Relaxed structures from a DFT study of N on C's site next to a vacancy of C in C (Fd-3m)

They can include metastable forms and reference structures, such as a clean host or a free molecule. Learned potentials proposed many of the starting structures, and made any amorphous part.

A periodic cell (C254N, charge +1), relaxed in HSEsol:
255
Lattice="-7.0689 7.0689 7.0689 7.0689 -7.0689 7.0689 7.0689 7.0689 -7.0689" pbc="T T T"
C 6.184 6.183 -6.181
C 7.065 5.302 -5.3
C 5.3 7.068 -5.3
C 6.183 4.418 -4.416
C 4.416 6.184 -4.417
C 3.532 3.534 -3.533
C 7.066 3.535 -3.534
C 5.299 5.302 -3.532
C 7.951 4.419 -2.652
C 4.416 7.952 -2.65
C 2.65 2.65 -2.649
C 6.184 2.652 -2.65
C 4.417 4.419 -2.648
C 6.183 6.187 -2.649
C 3.535 1.768 -1.766
C 7.07 1.769 -1.769
C 1.765 3.531 -1.766
C 5.301 3.537 -1.765
C 8.836 3.541 -1.769
C 3.531 5.303 -1.764
C 7.066 5.304 -1.764
C 5.299 7.071 -1.764
C 3.532 8.836 -1.769
C 2.653 0.884 -0.881
C 6.186 0.885 -0.885
C 0.89 2.647 -0.876
C 7.956 2.649 -0.888
C 4.418 2.652 -0.882
C 2.649 4.418 -0.883
C 6.185 4.421 -0.88
C 4.419 6.19 -0.878
C 2.648 7.954 -0.884
C 0.003 -0.004 0.007
C 3.535 0.003 0
C 7.071 0.002 -0.002
C 1.771 1.767 0.006
C 5.302 1.769 0
C 8.842 1.767 -0.006
C 0 3.531 -0.001
C 3.534 3.536 0.002
C 7.07 3.537 -0.001
C 1.765 5.301 0
C 5.3 5.308 0.007
C 3.526 7.071 0.001
C 1.753 8.832 -0.012
C 2.648 -0.88 0.882
C 6.182 -0.883 0.883
C 9.718 -0.884 0.884
C 0.885 0.884 0.887
C 4.418 0.885 0.884
C 7.954 0.883 0.881
C 11.487 0.882 0.885
C -0.884 2.65 0.885
C 9.72 2.65 0.882
C 2.653 2.652 0.887
C 6.186 2.651 0.883
C 0.883 4.418 0.884
C 4.418 4.42 0.886
C 7.952 4.418 0.884
C 2.652 6.189 0.886
C 6.183 6.195 0.895
C 0.882 7.954 0.883
C 4.425 7.984 0.909
C 2.648 9.733 0.882
C 0.879 11.489 0.882
C 3.456 8.811 1.69
C 3.53 -1.757 1.764
C 10.601 -1.768 1.769
C 1.766 0.003 1.769
C 5.301 0.002 1.767
C 8.834 -0.002 1.766
C 0 1.768 1.769
C 3.535 1.769 1.769
C 7.07 1.767 1.766
C 10.603 1.766 1.767
C -1.767 3.534 1.767
C 1.767 3.536 1.769
C 5.302 3.535 1.768
C 8.836 3.533 1.767
C 0.001 5.303 1.766
C 3.536 5.304 1.77
C 7.069 5.303 1.771
C 1.767 7.071 1.761
C 5.299 7.084 1.792
C -0.003 8.836 1.767
C -1.77 10.602 1.769
C 1.756 10.607 1.764
C 0.878 -0.879 2.65
C 4.415 -0.882 2.649
C 0.881 9.722 2.649
C 9.716 -2.653 2.652
C 7.946 -0.889 2.653
C -0.886 0.884 2.652
C 2.65 0.885 2.653
C 6.185 0.883 2.65
C 9.717 0.882 2.651
C -2.651 2.65 2.651
C 7.952 2.65 2.65
C 0.883 2.652 2.652
C 4.418 2.651 2.652
C -0.883 4.419 2.651
C 2.652 4.42 2.652
C 6.185 4.417 2.652
C -2.651 6.184 2.65
C 0.887 6.19 2.653
C 4.42 6.188 2.655
C -0.884 7.952 2.65
C 2.675 7.984 2.66
C -2.652 9.719 2.652
C 1.753 -1.754 3.539
C 5.295 -1.768 3.53
C 8.829 -1.774 3.535
C -0.004 0.003 3.537
C 3.532 0.002 3.535
C 7.065 -0.003 3.534
C 10.6 -0.002 3.535
C -1.769 1.768 3.535
C 1.765 1.769 3.537
C 5.3 1.767 3.535
C 8.834 1.765 3.534
C -3.534 3.533 3.534
C 0.001 3.537 3.535
C 3.534 3.535 3.536
C 7.069 3.533 3.535
C -1.767 5.302 3.534
C 1.773 5.308 3.535
C 5.304 5.3 3.538
C -3.534 7.068 3.535
C 0.001 7.071 3.533
C 3.558 7.084 3.533
C -1.768 8.836 3.535
C 1.767 8.841 3.53
C 3.456 -3.457 3.56
C 4.425 -2.676 4.387
C 7.942 -2.661 4.418
C 2.648 -0.883 4.417
C 6.182 -0.888 4.416
C 9.715 -0.887 4.419
C 0.881 0.885 4.42
C 4.416 0.883 4.419
C 7.95 0.882 4.417
C 9.718 2.65 4.417
C -0.884 2.652 4.419
C 2.648 2.651 4.421
C 6.183 2.65 4.418
C -2.651 4.418 4.417
C 0.885 4.421 4.419
C 4.418 4.417 4.42
C 7.953 4.415 4.418
C -4.416 6.183 4.418
C -0.883 6.187 4.417
C 2.66 6.195 4.418
C 6.192 6.175 4.426
C 4.466 7.946 4.425
C -2.651 7.953 4.418
C 0.887 7.955 4.416
C 2.675 9.711 4.387
C 7.085 -5.312 5.319
C 5.299 -3.559 5.287
C 3.526 -1.768 5.3
C 7.064 -1.773 5.299
C 1.763 0.002 5.305
C 5.299 -0.003 5.3
C 8.832 -0.003 5.3
C -0.003 1.769 5.305
C 3.531 1.767 5.304
C 7.065 1.765 5.299
C -1.768 3.535 5.3
C 1.765 3.537 5.304
C 5.3 3.533 5.303
C 8.835 3.533 5.299
C -3.534 5.302 5.299
C 0.002 5.304 5.3
C 3.537 5.303 5.303
C 7.072 5.295 5.306
C -5.296 7.065 5.306
C -1.766 7.072 5.299
C 1.772 7.072 5.299
C 5.311 7.052 5.319
C 3.558 8.838 5.287
C 6.192 -6.193 6.196
C 4.42 -4.422 6.183
C 2.652 -2.653 6.182
C 6.183 -2.661 6.176
C 0.881 -0.882 6.188
C 4.419 -0.888 6.181
C 7.95 -0.886 6.184
C -0.887 0.886 6.19
C 2.647 0.883 6.189
C 6.183 0.882 6.184
C 0.878 2.649 6.191
C 4.416 2.65 6.187
C -2.654 2.653 6.184
C 7.947 2.652 6.182
C -4.421 4.42 6.182
C -0.886 4.419 6.185
C 2.649 4.418 6.186
C 6.184 4.415 6.188
C -6.184 6.183 6.188
C -2.653 6.189 6.182
C 0.885 6.187 6.184
C 4.421 6.178 6.193
C 2.66 7.953 6.176
C 5.304 -5.305 7.071
C 3.536 -3.537 7.067
C 1.765 -1.766 7.07
C 5.3 -1.774 7.063
C -0.004 0.003 7.076
C 3.531 -0.002 7.068
C 7.066 -0.003 7.067
C -1.773 1.772 7.07
C 1.76 1.768 7.076
C 5.299 1.765 7.069
C -3.539 3.538 7.059
C -0.004 3.541 7.07
C 3.532 3.534 7.071
C 7.065 3.533 7.069
C -5.303 5.302 7.069
C -1.764 5.314 7.057
C 1.767 5.302 7.069
C 5.301 5.296 7.075
C 3.537 7.068 7.068
C 6.185 -0.887 7.95
C 4.418 -2.653 7.951
C 2.649 -0.884 7.953
C 0.873 0.884 7.963
C 4.417 0.882 7.952
C -0.916 2.642 7.978
C 6.183 2.65 7.953
C 2.647 2.65 7.955
C -2.666 4.42 7.951
C 0.879 4.416 7.955
C 4.416 4.415 7.956
C 3.534 -1.769 8.835
C 1.765 -0.001 8.84
C 5.301 -0.002 8.834
C 3.532 1.766 8.837
C 1.763 3.532 8.839
C -1.744 3.611 8.76
C -0.004 5.301 8.83
C -0.016 1.769 8.861
C 2.652 -2.654 9.719
C 0.89 -0.891 9.724
C 2.65 0.882 9.721
C 0.88 2.647 9.724
C -4.421 4.42 9.706
C -0.916 4.393 9.729
C -0.879 0.877 9.769
C 1.771 -1.772 10.604
C 0.016 -0.017 10.614
C 1.768 1.764 10.607
C -0.016 3.51 10.602
N -1.688 1.687 10.684
C 0.893 0.876 11.495
C -0.879 2.602 11.494

A periodic cell (C254N, net moment 1 μB), relaxed in HSEsol:
255
Lattice="-7.0689 7.0689 7.0689 7.0689 -7.0689 7.0689 7.0689 7.0689 -7.0689" pbc="T T T"
C 6.189 6.179 -6.176
C 7.071 5.298 -5.296
C 5.302 7.067 -5.299
C 6.185 4.415 -4.414
C 4.417 6.184 -4.417
C 7.069 3.534 -3.532
C 5.3 5.3 -3.533
C 3.533 7.068 -3.534
C 9.721 2.658 -2.652
C 4.416 4.416 -2.65
C 4.417 7.952 -2.651
C 2.651 9.718 -2.651
C 6.186 2.65 -2.65
C 7.947 4.424 -2.649
C 6.183 6.186 -2.65
C 7.071 1.768 -1.767
C 5.301 3.533 -1.767
C 8.827 3.547 -1.767
C 3.531 5.299 -1.768
C 7.065 5.305 -1.766
C 5.3 7.069 -1.767
C 3.534 8.835 -1.768
C 1.769 10.6 -1.766
C 10.546 1.863 -1.712
C 2.649 0.882 -0.883
C 6.187 0.884 -0.884
C 4.417 2.649 -0.885
C 7.953 2.653 -0.883
C 2.646 4.413 -0.885
C 6.184 4.419 -0.883
C 4.416 6.184 -0.884
C 2.65 7.951 -0.885
C 0.884 9.717 -0.883
C 0.009 -0.007 0.014
C 3.534 0 0
C 7.073 0.001 -0.002
C 1.763 1.764 0
C 5.302 1.768 0.001
C 8.838 1.769 0.002
C 12.364 1.752 -0.01
C 3.532 3.53 -0.003
C 7.068 3.536 0.002
C 1.764 5.298 -0.003
C 5.299 5.301 0
C 3.532 7.068 -0.002
C 7.066 7.07 0.002
C 1.766 8.835 -0.002
C 5.3 8.836 -0.001
C 0.002 10.598 0.004
C 2.652 -0.883 0.885
C 6.187 -0.882 0.882
C 0.887 0.881 0.89
C 4.418 0.884 0.884
C 7.955 0.884 0.883
C 11.488 0.883 0.883
C 2.648 2.649 0.882
C 6.185 2.653 0.886
C 9.72 2.653 0.885
C 0.881 4.415 0.882
C 4.416 4.413 0.88
C 7.95 4.42 0.887
C 2.649 6.183 0.88
C 6.181 6.187 0.885
C 0.879 7.952 0.878
C 4.415 7.953 0.882
C -0.884 9.717 0.887
C 2.649 9.72 0.881
C 0.884 11.484 0.886
C 3.534 -1.765 1.767
C 7.069 -1.766 1.766
C 10.604 -1.768 1.767
C 1.769 0 1.771
C 5.302 0.001 1.767
C 8.841 0 1.763
C -0.001 1.765 1.767
C 3.534 1.767 1.767
C 7.069 1.768 1.768
C 10.603 1.767 1.767
C 1.765 3.532 1.766
C 5.3 3.537 1.771
C 8.834 3.536 1.77
C -0.001 5.3 1.766
C 3.534 5.291 1.757
C 7.064 5.304 1.772
C -1.768 7.069 1.769
C 1.758 7.069 1.755
C 5.295 7.068 1.766
C 0 8.834 1.768
C 3.53 8.838 1.761
C -1.768 10.599 1.772
C 1.767 10.603 1.768
C 7.954 -0.884 2.648
C 9.72 0.883 2.65
C -0.884 4.416 2.65
C 2.651 4.417 2.649
C 0.884 6.186 2.649
C 4.415 6.189 2.649
C 2.653 7.954 2.644
C 4.405 9.722 2.649
C 6.181 -2.651 2.65
C 9.718 -2.652 2.651
C 2.649 -2.648 2.651
C 0.884 -0.883 2.654
C 4.418 -0.883 2.651
C -0.884 0.883 2.652
C 2.651 0.884 2.653
C 6.185 0.884 2.651
C -2.652 2.65 2.651
C 0.882 2.65 2.651
C 4.417 2.651 2.652
C 7.951 2.651 2.652
C 6.183 4.425 2.66
C -2.652 6.187 2.653
C 7.939 6.187 2.662
C 6.154 7.948 2.669
C -0.883 7.952 2.652
C -2.652 9.717 2.654
C 0.886 9.718 2.653
C 3.477 7.014 3.439
C 3.53 -3.527 3.533
C 10.601 -3.536 3.535
C 1.766 -1.765 3.536
C 5.3 -1.766 3.535
C 8.834 -1.769 3.534
C -0.001 0.001 3.536
C 3.534 0.001 3.536
C 7.069 0 3.533
C -1.768 1.767 3.535
C 1.767 1.768 3.535
C 5.301 1.767 3.535
C 8.836 1.767 3.534
C -3.535 3.535 3.535
C 0 3.534 3.534
C 3.535 3.535 3.535
C 7.068 3.535 3.537
C -1.767 5.301 3.534
C 1.769 5.3 3.533
C 8.832 5.302 3.538
C -3.537 7.069 3.536
C 0.002 7.069 3.535
C -1.768 8.835 3.536
C 1.772 8.836 3.535
C 5.295 5.313 3.55
C 7.048 7.072 3.555
C 7.947 -2.654 4.419
C 4.415 -2.649 4.418
C 2.65 -0.882 4.42
C 6.184 -0.884 4.417
C 9.717 -0.886 4.418
C 0.883 0.885 4.419
C 4.417 0.884 4.419
C 7.952 0.883 4.417
C 6.184 2.65 4.419
C -0.884 2.652 4.418
C 2.651 2.652 4.419
C -2.651 4.418 4.418
C 0.886 4.42 4.418
C 4.419 4.419 4.42
C 7.955 4.412 4.422
C -4.42 6.185 4.42
C -0.882 6.186 4.418
C 2.673 6.204 4.414
C -2.652 7.952 4.419
C 0.889 7.954 4.417
C 6.179 6.184 4.461
C 5.295 -3.533 5.303
C 8.828 -3.541 5.301
C 3.532 -1.765 5.303
C 7.066 -1.769 5.301
C 1.766 0.001 5.303
C 5.3 0 5.302
C 8.834 -0.001 5.301
C 0 1.769 5.302
C 3.533 1.768 5.303
C 7.068 1.766 5.302
C -1.767 3.536 5.301
C 1.772 3.539 5.302
C 5.302 3.532 5.304
C -3.535 5.302 5.302
C 0.004 5.304 5.301
C 3.554 5.315 5.297
C 7.078 5.288 5.309
C -5.304 7.067 5.304
C -1.767 7.07 5.301
C 1.78 7.077 5.294
C -3.537 8.835 5.302
N 5.369 6.993 5.378
C 4.415 -4.416 6.182
C 7.939 -4.428 6.184
C 6.181 -2.652 6.184
C 2.649 -2.647 6.188
C 0.881 -0.882 6.187
C 4.416 -0.883 6.187
C 7.95 -0.885 6.184
C -0.885 0.885 6.186
C 2.648 0.884 6.188
C 6.183 0.883 6.185
C -2.651 2.651 6.185
C 0.885 2.654 6.186
C 4.417 2.65 6.187
C -4.417 4.417 6.185
C -0.882 4.42 6.184
C 2.66 4.427 6.184
C 6.189 4.409 6.192
C -6.181 6.18 6.191
C -2.651 6.187 6.184
C 0.892 6.19 6.181
C 4.459 6.183 6.188
C 6.179 7.91 6.187
C 2.673 7.957 6.167
C 3.534 -3.524 7.08
C 7.064 -3.539 7.067
C 1.764 -1.764 7.072
C 5.299 -1.767 7.07
C 3.531 0.001 7.072
C 7.065 -0.001 7.066
C 1.765 1.768 7.071
C 5.3 1.766 7.071
C -3.535 3.535 7.067
C 0 3.536 7.069
C 3.536 3.535 7.07
C -5.299 5.299 7.072
C -1.767 5.305 7.066
C 1.772 5.305 7.066
C 5.307 5.287 7.084
C 3.554 7.074 7.055
C 6.183 -4.427 7.946
C -2.653 4.423 7.948
C 2.66 6.187 7.944
C 4.416 -2.646 7.958
C 2.646 -0.882 7.958
C 6.184 -0.884 7.952
C 0.878 0.883 7.956
C 4.416 0.883 7.955
C -0.887 2.652 7.953
C 2.649 2.651 7.954
C 0.885 4.42 7.951
C 4.42 4.411 7.96
C 5.3 -3.538 8.834
C 3.532 -1.764 8.841
C 1.759 0.001 8.843
C -0.007 1.768 8.838
C 3.532 1.767 8.838
C -1.771 3.544 8.827
C 1.765 3.534 8.837
C 2.648 -2.649 9.722
C 2.646 0.884 9.723
C 0.877 2.649 9.722
C -1.754 1.829 10.542
C 1.761 1.765 10.606
C -0.007 3.533 10.603
C 0.875 0.881 11.49
C -0.915 2.633 11.492
C 2.646 2.648 11.487
C -0.021 1.747 12.367

A periodic cell (C254N, charge -1, net moment 2 μB), relaxed in HSEsol:
255
Lattice="-7.0689 7.0689 7.0689 7.0689 -7.0689 7.0689 7.0689 7.0689 -7.0689" pbc="T T T"
C 6.202 6.203 -6.178
C 7.087 5.315 -5.292
C 5.306 7.07 -5.303
C 7.923 6.129 -4.361
C 4.42 6.186 -4.418
C 3.533 3.534 -3.533
C 7.068 3.535 -3.533
C 10.6 3.536 -3.536
C 5.302 5.302 -3.534
C 8.832 5.302 -3.534
C 3.536 7.069 -3.536
C 9.717 2.65 -2.65
C 4.417 4.418 -2.65
C 2.651 6.186 -2.651
C 4.422 7.951 -2.655
C 6.183 2.65 -2.649
C 7.956 4.409 -2.642
C 6.182 6.188 -2.648
C 3.523 1.765 -1.756
C 7.066 1.766 -1.765
C 10.599 1.768 -1.769
C 5.298 3.533 -1.765
C 8.833 3.529 -1.762
C 3.533 5.301 -1.766
C 7.068 5.3 -1.767
C 1.767 7.07 -1.767
C 5.3 7.067 -1.766
C 3.537 8.836 -1.77
C 1.768 10.603 -1.767
C 2.632 0.877 -0.865
C 6.182 0.883 -0.882
C 9.718 0.883 -0.883
C 4.412 2.647 -0.879
C 7.951 2.647 -0.88
C 11.481 2.654 -0.886
C 2.647 4.416 -0.883
C 6.183 4.417 -0.882
C 9.717 4.418 -0.883
C 0.883 6.186 -0.883
C 4.415 6.185 -0.882
C 2.651 7.953 -0.884
C 0.884 9.722 -0.882
C 2.647 11.485 -0.885
C 0.001 0.044 0.002
C 3.52 -0.009 0.02
C 7.066 -0.001 0.001
C 10.602 0.001 0
C 1.722 1.765 0.002
C 5.295 1.763 0.005
C 8.834 1.765 0.002
C 12.362 1.773 -0.005
C 3.523 3.523 0.003
C 7.066 3.533 0.002
C 10.599 3.537 0
C 1.765 5.301 0
C 5.297 5.298 0.001
C 8.834 5.302 0
C 0.001 7.07 0.002
C 3.533 7.068 0.001
C 7.068 7.068 -0.001
C 1.767 8.838 0.001
C 0.003 10.609 0.005
N 0.796 0.97 0.797
C 6.183 -0.884 0.884
C 9.719 -0.883 0.884
C 4.409 0.879 0.888
C 7.951 0.883 0.885
C 11.486 0.885 0.883
C 2.632 2.633 0.891
C 6.182 2.65 0.885
C 9.718 2.651 0.884
C 0.881 4.418 0.883
C 4.412 4.413 0.885
C 7.951 4.418 0.884
C -0.885 6.186 0.884
C 2.649 6.185 0.884
C 6.183 6.184 0.884
C 0.883 7.953 0.885
C 4.417 7.952 0.883
C -0.884 9.722 0.885
C 2.65 9.721 0.884
C 0.887 11.495 0.888
C 0.001 1.765 1.724
C 7.067 -1.767 1.767
C 10.605 -1.766 1.768
C 5.296 -0.002 1.769
C 8.835 0 1.767
C 3.52 1.748 1.776
C 7.066 1.767 1.769
C 10.602 1.767 1.767
C 1.765 3.529 1.766
C 5.301 3.535 1.77
C 8.834 3.535 1.768
C -0.001 5.301 1.767
C 3.532 5.299 1.768
C 7.068 5.302 1.768
C -1.769 7.07 1.769
C 1.766 7.069 1.767
C 5.3 7.068 1.767
C -0.001 8.838 1.769
C 3.533 8.836 1.767
C -1.769 10.603 1.77
C 1.768 10.608 1.769
C 6.185 -2.651 2.65
C -0.867 0.877 2.634
C 0.89 2.633 2.634
C 4.419 2.653 2.648
C -0.885 4.416 2.649
C 4.417 9.719 2.65
C -0.887 11.485 2.648
C 9.72 -2.65 2.651
C 2.651 -2.648 2.652
C 4.415 -0.885 2.652
C 7.951 -0.883 2.65
C 2.706 0.912 2.707
C 6.183 0.883 2.652
C 9.719 0.884 2.651
C 7.951 2.652 2.653
C 2.649 4.415 2.65
C 6.185 4.42 2.652
C -2.653 6.186 2.652
C 0.882 6.185 2.651
C 4.416 6.184 2.651
C -0.886 7.953 2.653
C 2.649 7.952 2.65
C 6.184 7.952 2.65
C 0.883 9.721 2.651
C 7.067 -3.532 3.532
C 5.299 -1.765 3.533
C 8.835 -1.765 3.532
C 0.018 -0.009 3.521
C 3.533 0.003 3.534
C 7.067 0.001 3.535
C 1.775 1.748 3.521
C -1.757 1.765 3.524
C 5.3 1.767 3.536
C 8.836 1.767 3.534
C -3.535 3.534 3.534
C 0.001 3.523 3.524
C 3.533 3.532 3.535
C 7.068 3.538 3.538
C -1.768 5.301 3.534
C 1.766 5.299 3.533
C 5.301 5.302 3.536
C -3.537 7.069 3.537
C -0.001 7.068 3.534
C 3.531 7.069 3.533
C -1.772 8.836 3.538
C 1.765 8.836 3.534
C 5.298 8.837 3.532
C 9.716 -4.418 4.42
C 4.415 -2.649 4.417
C 7.951 -2.647 4.414
C 2.651 -0.885 4.416
C 6.185 -0.882 4.418
C 0.887 0.879 4.411
C 4.426 0.879 4.427
C 7.952 0.884 4.418
C -0.881 2.647 4.414
C 2.647 2.653 4.421
C 6.185 2.652 4.42
C 9.719 2.65 4.417
C -2.652 4.418 4.418
C 0.884 4.413 4.414
C 4.417 4.418 4.419
C 7.952 4.423 4.424
C -4.42 6.186 4.422
C -0.884 6.185 4.417
C 2.649 6.184 4.418
C 6.184 6.188 4.42
C -2.657 7.951 4.424
C 0.882 7.952 4.418
C 4.413 7.953 4.414
C 5.298 -3.532 5.299
C 8.832 -3.528 5.296
C 3.531 -1.765 5.301
C 7.067 -1.764 5.3
C 1.768 -0.002 5.298
C 5.306 0.002 5.307
C 0.003 1.763 5.297
C 3.535 1.767 5.302
C 7.069 1.769 5.304
C -1.766 3.532 5.299
C 1.768 3.535 5.303
C 5.302 3.537 5.304
C -3.536 5.302 5.304
C -0.001 5.298 5.299
C 3.534 5.302 5.303
C 7.07 5.312 5.313
C -5.304 7.07 5.308
C -1.768 7.067 5.302
C 1.765 7.068 5.302
C 5.294 7.072 5.296
C 7.946 -4.404 6.172
C 6.181 -2.646 6.183
C 0.883 -0.884 6.184
C 4.417 -0.882 6.186
C -0.884 0.883 6.184
C 2.65 0.883 6.184
C 6.187 0.884 6.189
C 0.884 2.65 6.184
C -2.651 2.65 6.184
C 4.418 2.652 6.186
C -0.884 4.417 6.184
C 2.65 4.42 6.186
C 6.188 4.423 6.189
C -6.179 6.202 6.204
C -2.65 6.188 6.184
C 0.882 6.184 6.184
C 4.419 6.188 6.186
C 6.17 7.958 6.172
C 7.062 -3.527 7.064
C 5.298 -1.764 7.069
C 3.533 0.001 7.069
C -1.767 1.766 7.068
C 1.767 1.767 7.068
C 5.302 1.769 7.071
C -3.534 3.535 7.07
C 0 3.533 7.068
C 3.537 3.538 7.07
C -5.294 5.315 7.088
C -1.769 5.3 7.07
C 1.767 5.302 7.069
C 5.312 5.312 7.072
C 6.17 -4.404 7.948
C -4.363 6.129 7.924
C 4.413 -2.647 7.953
C 2.649 -0.883 7.953
C 0.883 0.883 7.952
C 4.417 0.884 7.953
C -0.881 2.647 7.952
C 2.651 2.652 7.952
C -2.643 4.409 7.957
C 0.883 4.418 7.952
C 4.422 4.423 7.954
C 5.294 -3.528 8.833
C 3.531 -1.765 8.837
C 1.766 0 8.837
C 0.001 1.765 8.835
C 3.533 1.767 8.837
C -1.763 3.529 8.835
C 1.767 3.535 8.836
C -3.536 5.302 8.834
C 4.418 -4.418 9.718
C 2.649 -2.65 9.721
C 0.882 -0.883 9.721
C 2.649 0.884 9.721
C 0.883 2.651 9.719
C 4.415 2.65 9.721
C 1.766 -1.766 10.606
C -0.001 0.001 10.604
C 1.765 1.767 10.604
C 0.881 0.885 11.487
C -0.888 2.654 11.482
C -0.007 1.773 12.363
